Relaxed structures: amorphous Si64La22Mg8K6 oxide

A learned potential made each cell by melting and quenching, and DFT then relaxed it at 0 K.

A cell of the glass, with its volume free (K2La8Mg3O62Si23), relaxed in r2SCAN+rVV10:
98
Lattice="11.2783 0 0 0 11.2783 0 0 0 11.2783" pbc="T T T"
Si 0.079 1.044 0.101
O 2.617 7.395 0.116
O 9.702 0.632 0.162
O 8.979 6.037 0.202
O 0.306 6.096 0.208
La 7.522 8.065 0.245
Mg 10.512 9.766 0.199
Mg 8.358 4.171 0.313
Si 4.95 4.129 0.666
Si 4.083 7.045 0.868
O 5.745 10.038 0.869
Si 10.249 6.63 1.029
O 4.08 5.418 1.066
O 10.211 8.217 1.216
O 2.789 10.581 1.334
O 0.61 0.911 1.668
O 5.255 3.207 1.919
K 1.061 3.847 1.919
O 3.016 1.874 2.042
O 8.874 3.722 2.034
Si 2.121 0.514 2.146
O 4.067 7.774 2.263
O 10.35 5.905 2.474
O 7.391 7.615 2.485
Si 4.107 2.678 2.98
La 4.533 9.805 2.96
Si 9.365 4.752 3.133
O 2.212 0.032 3.736
O 3.335 3.836 3.737
O 4.868 1.559 3.866
O 8.2 5.502 4
Si 7.473 6.99 3.951
O 10.454 4.097 4.137
O 6.345 10.734 4.12
O 0.722 1.992 4.32
O 5.935 6.837 4.534
Si 6.065 0.93 4.756
O 7.38 1.88 4.828
Si 1.707 0.908 5.056
O 8.215 7.851 5.126
Si 11.015 2.996 5.151
K 10.526 9.188 5.338
O 9.815 2.158 5.76
O 4.094 9.49 5.768
O 2.829 1.671 5.918
Si 8.424 1.423 6.019
La 2.962 4.37 5.969
Si 5.333 6.401 5.99
O 0.843 11.196 6.022
O 3.767 6.917 6.082
O 8.538 11.12 6.096
O 5.251 4.831 6.233
La 6.776 9.602 6.219
O 5.651 0.634 6.311
O 0.617 3.705 6.277
Si 3.387 8.419 6.736
O 1.736 8.28 6.81
O 6.143 7.298 7.103
La 8.58 6.583 7.269
O 10.739 7.04 7.286
O 7.89 2.099 7.426
O 1.724 5.671 7.606
Si 0.655 0 7.676
Si 1.004 7.098 7.689
O 8.526 8.895 7.701
La 4.029 1.057 7.831
O 10.886 10.071 8.046
O 0.149 1.443 8.126
O 9.305 4.326 8.202
O 3.853 8.569 8.306
O 2.147 10.993 8.298
O 3.068 3.31 8.351
Si 8.174 3.23 8.494
La 0.345 3.593 8.608
O 6.743 3.96 8.732
Si 9.379 9.849 8.677
O 8.832 0.102 8.97
Mg 5.519 7.858 9.022
O 4.644 5.397 9.251
O 1.139 7.499 9.342
O 7.083 6.52 9.428
Si 3.478 4.278 9.558
Si 6.226 5.195 9.621
O 6.449 9.509 9.666
O 8.556 2.578 10.012
O 4.531 11.277 9.994
O 9.357 9.143 10.133
O 2.155 5.044 10.151
La 2.7 9.783 10.245
Si 8.526 0.923 10.313
Si 1.547 6.506 10.564
Si 5.903 10.678 10.667
O 0.636 10.915 10.742
O 7.037 0.61 10.818
O 0.346 2.492 10.802
O 4.121 3.366 10.758
O 5.173 7.454 11.042
O 6.371 4.617 11.206

A cell of the glass, with its volume free (K2La8Mg3O64Si24), relaxed in r2SCAN+rVV10:
101
Lattice="11.3295 0 0 0 11.3295 0 0 0 11.3295" pbc="T T T"
O 8.721 2.707 0.187
O 5.702 4.285 0.32
O 0.602 10.671 0.418
Si 3.433 8.24 0.521
O 3.088 9.815 0.475
O 0.843 2.567 0.596
Si 2.173 11.125 0.583
Si 6.314 8.079 0.669
O 7.505 0.401 0.951
La 3.369 2.989 0.974
La 0.363 6.531 1.047
O 6.398 6.673 1.452
O 10.4 4.238 1.65
Si 6.401 5.065 1.597
O 6.413 9.398 1.578
Si 8.981 3.414 1.65
O 1.668 4.62 1.824
O 7.902 4.603 1.847
Si 0.508 3.488 1.931
O 3.893 7.906 2.05
O 9.016 9.874 1.964
Si 7.522 10.508 2.001
O 2.208 0.405 2.108
O 10.077 7.393 2.606
O 8.941 2.297 2.755
O 5.534 4.637 2.884
O 4.587 0.39 3.034
K 10.849 0.379 3.016
Si 9.326 8.703 3.127
O 1.549 7.521 3.239
O 0.545 2.683 3.289
Si 3.027 8.118 3.404
O 7.139 11.219 3.422
Si 3.04 0.022 3.452
O 3.586 3.09 3.515
O 2.957 9.74 3.765
O 7.908 8.613 3.898
Si 5.846 0.669 3.996
O 6.134 2.298 4.003
Si 5.007 3.593 4.053
O 10.305 9.431 4.229
Mg 8.131 2.609 4.425
O 3.926 7.465 4.606
K 6.751 6.407 4.662
O 2.479 0.679 4.774
La 1.703 3.39 5.171
La 0.015 7.443 5.189
O 8.5 4.245 5.344
O 5.627 0.134 5.482
O 8.672 1.085 5.542
O 5.099 4.248 5.488
O 11.101 5.046 5.538
La 8.511 9.817 5.836
O 2.451 5.714 5.998
Si 3.114 7.197 6.027
Mg 2.367 10.355 5.96
O 9.077 7.362 6.092
O 2.01 8.39 6.107
Si 9.807 4.404 6.24
O 10.294 2.89 6.753
Si 9.213 1.677 6.942
O 10.588 9.405 6.938
O 1.058 0.071 6.974
Si 5.357 11.021 7.031
O 2.81 2.923 7.121
O 6.933 6.433 7.333
O 4.151 7.181 7.264
O 3.835 10.603 7.271
Si 8.515 6.663 7.414
O 6.467 9.893 7.377
La 4.142 4.692 7.562
O 9.794 0.399 7.746
O 7.945 2.348 7.739
O 9.441 5.288 7.673
Si 11.114 10.723 7.664
O 5.572 1.054 7.944
La 2.512 1.202 8.554
La 5.785 7.908 8.646
Si 6.704 1.949 8.676
O 8.696 7.719 8.695
O 5.853 3.257 9.175
O 0.264 10.545 9.224
O 0.582 2.134 9.292
O 5.21 5.725 9.504
Mg 9.638 4.977 9.783
O 7.308 1.14 9.918
O 7.752 4.953 10.047
Si 6.227 4.626 10.067
Si 0.965 3.266 10.344
O 2.599 3.562 10.251
Si 9.014 7.897 10.295
O 0.091 4.603 10.363
O 9.902 9.197 10.643
Si 10.773 10.554 10.611
O 9.736 0.434 10.818
O 7.467 8.143 10.844
O 9.793 6.643 10.856
O 2.862 0.91 10.992
Si 8.352 1.169 11.146
O 4.932 8.144 11.099
O 2.261 7.348 11.299

A cell of the glass, with its volume free (K2La8Mg3O62Si23), relaxed in r2SCAN+rVV10:
98
Lattice="11.0785 0 0 0 11.0785 0 0 0 11.0785" pbc="T T T"
O 3.869 9.576 0.029
O 10.721 4.774 0.143
O 9.491 10.816 0.218
K 4.593 3.654 0.321
O 1.061 2.586 0.464
Mg 7.957 1.532 0.566
O 4.159 6.874 0.664
O 1.605 7.463 0.795
O 6.622 10.998 0.822
Mg 4.635 0.077 0.899
Si 7.094 9.483 0.927
Si 2.618 6.267 0.983
Si 4.246 8.434 1.055
O 5.867 8.532 1.43
Si 10.341 5.019 1.721
O 6.775 2.657 1.779
Si 9.609 10.43 1.82
O 8.881 4.299 1.87
O 6.304 5.23 1.888
Si 1.297 2.783 2.067
O 8.277 9.416 2.081
O 10.309 6.505 2.229
Si 7.349 4.091 2.307
O 10.94 9.807 2.326
O 9.247 0.777 2.546
O 0.45 4.146 2.525
O 2.729 5.802 2.531
O 3.517 8.59 2.53
O 2.823 2.909 2.559
O 0.628 1.582 2.903
O 4.289 11.058 2.893
La 0.822 7.897 2.952
La 4.954 2.251 3.464
La 5.201 6.475 3.56
Si 10.323 1.33 3.709
Si 4.113 9.65 3.701
Mg 7.448 8.968 3.946
O 7.362 3.972 3.976
O 7.455 7.009 4.137
O 5.473 8.928 4.129
O 9.735 2.76 4.17
O 4.604 4.383 4.345
O 9.504 5.323 4.74
Si 8.796 3.854 4.834
La 2.222 4.595 4.754
O 2.952 9.581 4.85
O 7.885 10.547 4.883
O 10.608 0.405 4.955
O 9.674 8.074 5.014
Si 8.758 6.753 5.072
O 1.983 7.146 5.137
O 6.044 1.521 5.293
Si 6.927 0.294 5.878
Si 2.256 8.531 5.953
O 3.544 3.127 6.333
O 8.266 3.488 6.289
O 4.975 6.259 6.333
La 5.892 3.981 6.436
O 0.752 4.058 6.477
La 9.897 10.088 6.47
O 5.909 10.208 6.533
O 8.14 6.514 6.592
O 1.111 9.307 6.772
O 7.886 0.752 7.088
O 3.346 8.254 7.18
Si 4.492 7.154 7.557
Si 3.471 2.446 7.794
Si 0.32 4.518 7.927
O 2.654 1.11 8.018
O 9.861 5.03 7.995
Si 8.408 5.743 7.986
Si 6.248 9.601 7.974
O 5.104 2.131 8.134
O 7.853 9.282 8.158
O 5.592 8.133 8.287
La 8.822 2.355 8.388
O 7.23 4.731 8.401
O 1.374 5.631 8.51
O 10.089 0.342 8.681
O 3.943 6.212 8.8
O 3.184 3.677 8.868
La 2.634 10.197 8.98
O 5.626 10.667 9.032
O 0.24 3.304 9.066
Si 2.744 5.187 9.239
O 8.51 6.885 9.152
Si 5.599 1.205 9.432
Si 8.55 8.46 9.396
O 10.052 8.986 9.525
O 7.037 1.771 9.863
Si 10.481 10.541 9.965
O 0.947 10.543 10.317
O 4.441 1.297 10.544
K 6.401 6.227 10.544
Si 10.92 3.246 10.669
O 7.617 8.72 10.684
O 9.528 2.454 10.753
O 2.579 5.145 10.857

A cell of the glass, with its volume free (K2La8Mg3O62Si23), relaxed in r2SCAN+rVV10:
98
Lattice="11.1015 0 0 0 11.1015 0 0 0 11.1015" pbc="T T T"
Si 4.786 6.797 0.014
La 0.329 4.141 0.146
Si 6.799 0.226 0.325
O 7.869 1.382 0.256
O 8.887 3.983 0.31
O 10.816 1.752 0.608
Mg 0.709 8.005 0.766
O 4.513 2.32 1.192
O 1.863 0.234 1.554
O 1.789 2.936 1.645
La 8.471 6.172 1.563
O 4.394 6.848 1.591
O 2.355 8.599 1.556
Si 0.929 1.56 1.652
O 6.489 0.119 1.93
O 7.246 8.048 1.918
La 8.765 2.302 2.095
O 10.55 7.608 2.101
O 4.574 9.478 2.068
Si 3.676 8.086 2.334
O 7.268 4.208 2.468
O 10.392 4.34 2.506
Mg 3.48 2.871 2.681
O 9.212 9.773 2.81
Si 5.595 10.394 2.984
O 0.108 1.399 3.098
Si 7.869 8.833 3.156
Si 10.187 8.514 3.393
Si 6.31 4.434 3.731
O 4.903 3.672 3.781
O 4.622 0.159 3.915
O 3.392 7.956 3.889
O 6.635 9.572 3.907
La 2.317 10.429 3.896
Si 10.836 4.648 4.044
O 8.819 7.72 3.982
O 6.411 6.064 4.106
O 2.483 1.91 4.152
O 0.809 5.803 4.292
O 0.313 8.924 4.368
Si 0.891 1.87 4.497
O 9.414 5.044 4.771
O 7.643 1.129 4.859
O 0.229 3.292 4.869
O 7.093 3.73 5.042
O 0.742 0.586 5.454
La 5.419 1.729 5.505
La 2.134 6.996 5.621
O 9.044 9.928 5.61
Si 6.371 6.574 5.667
Si 8.328 4.484 5.807
Si 8.213 0.111 5.97
Mg 10.881 10.09 6.032
O 4.856 6.1 6.068
O 6.523 8.11 6.088
O 2.575 9.422 6.06
O 7.56 5.773 6.477
O 9.047 3.528 6.842
O 6.804 10.724 6.777
O 4.567 3.381 6.865
O 2.69 5.112 6.942
O 3.65 0.641 6.986
O 9.141 0.905 7.101
Si 4.283 4.95 7.074
Si 3.398 10.174 7.229
Si 6.338 9.231 7.254
O 4.763 9.357 7.59
Si 9.703 2.308 7.699
O 0.008 9.216 7.738
O 0.193 2.28 7.877
La 2.4 2.657 8.014
K 9.364 7.032 8.118
O 4.994 5.346 8.488
O 1.585 7.28 8.525
O 7.14 8.712 8.566
O 2.492 9.879 8.599
Si 1.15 8.882 8.774
O 9.009 2.45 9.17
O 7.364 4.483 9.236
O 10.068 4.843 9.349
O 2.108 4.606 9.517
Si 5.814 4.535 9.618
Si 2.04 6.203 9.733
O 5.181 3.06 9.783
Si 8.807 3.962 9.779
K 9.817 11.09 9.949
O 3.088 1.49 10.082
O 3.443 6.875 10.231
Si 7.143 8.475 10.213
O 0.875 9.214 10.338
O 5.365 0.496 10.646
O 8.22 7.357 10.553
O 5.585 8.123 10.63
Si 4.502 1.959 10.772
O 7.43 9.969 10.809
O 5.649 5.438 10.97
O 0.988 6.378 10.954
La 3.081 10.299 10.99

A cell of the glass, with its volume free (K2La8Mg3O62Si23), relaxed in r2SCAN+rVV10:
98
Lattice="11.0942 0 0 0 11.0942 0 0 0 11.0942" pbc="T T T"
O 10.7 2.534 0.073
O 3.003 8.246 0.076
O 1.016 0.259 0.493
O 2.69 2.23 0.497
O 5.875 3.714 0.712
O 9.899 6.843 0.655
La 7.233 7.046 0.699
O 8.191 9.265 0.729
O 9.35 0.418 0.902
O 8.278 2.787 0.89
O 5.508 8.992 0.939
O 3.548 10.719 0.853
Si 4.589 4.694 1.008
Si 2.414 0.749 1.113
Si 3.928 9.125 1.097
Si 9.635 9.889 1.124
Si 9.73 2.045 1.207
O 6.304 1.164 1.326
O 5.145 6.166 1.317
O 0.737 5.111 1.384
Si 6.803 2.666 1.53
Si 10.984 6.447 1.76
O 0.956 7.671 1.928
O 3.781 4.24 2.3
O 3.325 8.687 2.626
O 10.07 9.609 2.611
O 2.27 0.884 2.695
O 10.15 2.342 2.726
O 7.59 5.97 2.798
Mg 1.987 4.573 2.874
K 6.811 10.323 2.939
O 6.86 3.175 3.114
O 10.306 6.194 3.227
Si 1.966 7.827 3.172
O 2.464 6.376 3.723
Si 8.795 6.219 3.815
La 5.044 5.801 3.892
Si 1.887 1.563 4.102
O 1.465 3.115 4.064
O 8.361 1.227 4.378
Si 7.181 2.28 4.415
O 1.339 8.691 4.409
O 8.544 7.673 4.493
O 5.847 8.178 4.592
O 0.68 0.764 4.811
O 5.812 1.456 4.796
La 10.237 10.031 4.839
La 10.293 2.678 4.938
O 4.404 3.807 4.904
O 3.27 1.277 4.968
O 8.997 5.089 5.025
La 3.756 9.492 5.126
Si 4.49 2.313 5.327
Si 7.272 8.325 5.354
O 7.798 9.875 5.35
O 6.49 5.624 5.68
O 7.536 3.171 5.8
Si 7.757 4.807 6.096
O 3.089 7.949 6.391
La 1.158 7.066 6.611
O 9.659 0.828 6.744
O 5.308 9.96 6.774
La 7.23 0.391 6.942
O 7.544 7.819 6.882
O 10.17 8.604 6.853
O 4.689 2.136 6.957
O 0.968 4.778 7.013
O 2.008 2.37 7.361
O 8.359 4.97 7.593
Si 8.778 8.521 7.721
O 3.257 0.077 7.766
Si 3.385 1.683 7.835
O 10.613 2.82 8.023
Si 0.986 3.513 7.964
Si 4.55 10.205 8.18
Si 9.841 1.38 8.275
O 8.231 9.853 8.434
O 8.337 1.519 8.891
O 9.091 7.384 8.881
O 3.956 8.876 8.883
O 5.582 0.019 9.016
Si 8.806 5.719 8.999
K 6.297 3.527 9.111
O 1.475 7.454 9.102
O 10.809 0.437 9.178
O 3.77 2.301 9.282
O 1.553 3.718 9.538
O 10.305 5.357 9.463
O 1.715 9.946 9.538
Si 2.545 8.548 9.644
O 7.596 5.581 10.026
Mg 10.763 7.388 10.047
Si 2.907 3.186 10.32
Si 0.47 10.635 10.257
La 7.205 11.05 10.606
O 3.707 4.526 10.722
Mg 0.031 4.291 10.828
O 10.599 9.444 10.889

A cell of the glass, with its volume free (K2La8Mg3O62Si23), relaxed in r2SCAN+rVV10:
98
Lattice="11.0896 0 0 0 11.0896 0 0 0 11.0896" pbc="T T T"
Si 3.99 9.019 0.028
O 10.569 5.304 0.135
O 0.439 7.743 0.156
O 5.475 2.512 0.327
Si 10.871 3.705 0.355
La 1.042 10.28 0.419
O 5.464 5.093 0.496
O 10.191 0.519 0.635
O 7.719 9.817 0.857
Si 5.441 6.631 0.977
O 6.954 7.226 1.201
La 6.103 0.717 1.44
O 3.39 8.965 1.63
O 0.066 3.458 1.901
Si 7.305 8.691 1.893
K 8.145 4.74 1.972
O 2.617 5.341 2.111
O 1.516 0.693 2.277
La 1.106 7.047 2.405
O 4.858 6.667 2.488
O 5.915 9.323 2.549
O 8.041 1.985 2.562
O 4.064 11.086 2.836
O 8.44 8.468 3.028
Si 4.326 9.426 2.96
La 10.48 1.556 3.087
Si 3.765 5.663 3.191
Si 2.705 0.799 3.346
O 10.091 6.353 3.258
O 1.278 9.011 3.523
O 3.185 2.316 3.65
O 5.76 2.004 3.85
O 4.644 4.422 3.806
Si 7.391 1.862 4.031
Si 9.111 7.34 4.053
O 2.956 6.442 4.343
Si 4.494 2.931 4.419
K 1.04 4.614 4.362
O 4.182 9.035 4.473
O 10.686 10.772 4.494
O 7.701 0.408 4.626
O 2.189 0.16 4.745
O 7.838 6.603 4.794
Si 1.032 10.037 4.759
O 7.897 3.105 4.961
O 10.975 2.6 5.124
O 9.858 8.239 5.169
Mg 8.961 10.062 5.191
O 7.304 8.993 5.854
O 4.442 2.786 6.001
Si 7.166 7.378 6.1
La 3.487 7.647 6.256
O 1.273 9.454 6.281
La 5.918 10.717 6.335
O 0.976 6.564 6.527
O 5.682 6.96 6.465
Si 7.975 3.154 6.574
Si 10.936 2.852 6.69
O 9.467 3.444 7.114
O 9.481 10.423 7.103
O 7.542 1.69 7.16
O 0.867 3.998 7.225
O 6.949 4.285 7.152
O 8.274 7.015 7.336
La 10.635 8.189 7.316
O 4.112 9.852 7.269
O 0.175 1.426 7.471
Mg 3.871 3.707 7.604
Si 1.413 5.486 7.645
O 3.012 5.434 7.661
Si 10.342 0.222 8.092
La 2.511 11.018 8.213
O 6.547 0.079 8.644
O 2.834 2.36 8.558
Si 6.768 4.301 8.768
Si 7.511 1.354 8.85
O 0.768 6.12 9.041
Si 8.014 7.039 8.969
O 0.213 10.368 8.991
O 9.29 1.086 9.094
O 5.185 4.141 9.187
O 7.394 2.927 9.3
O 7.455 5.578 9.443
O 7.138 8.256 9.359
O 9.573 7.153 9.535
Si 2.275 2.513 10.083
O 2.756 9.316 10.133
Mg 6.849 9.906 10.148
O 0.787 3.17 10.288
Si 10.921 6.589 10.3
O 2.215 0.965 10.551
O 7.654 0.95 10.662
Si 9.216 1.376 10.825
O 3.212 3.634 10.826
Si 4.808 3.812 10.82
O 4.617 7.513 10.993
O 5.103 10.171 11.029
O 9.434 2.956 11.079
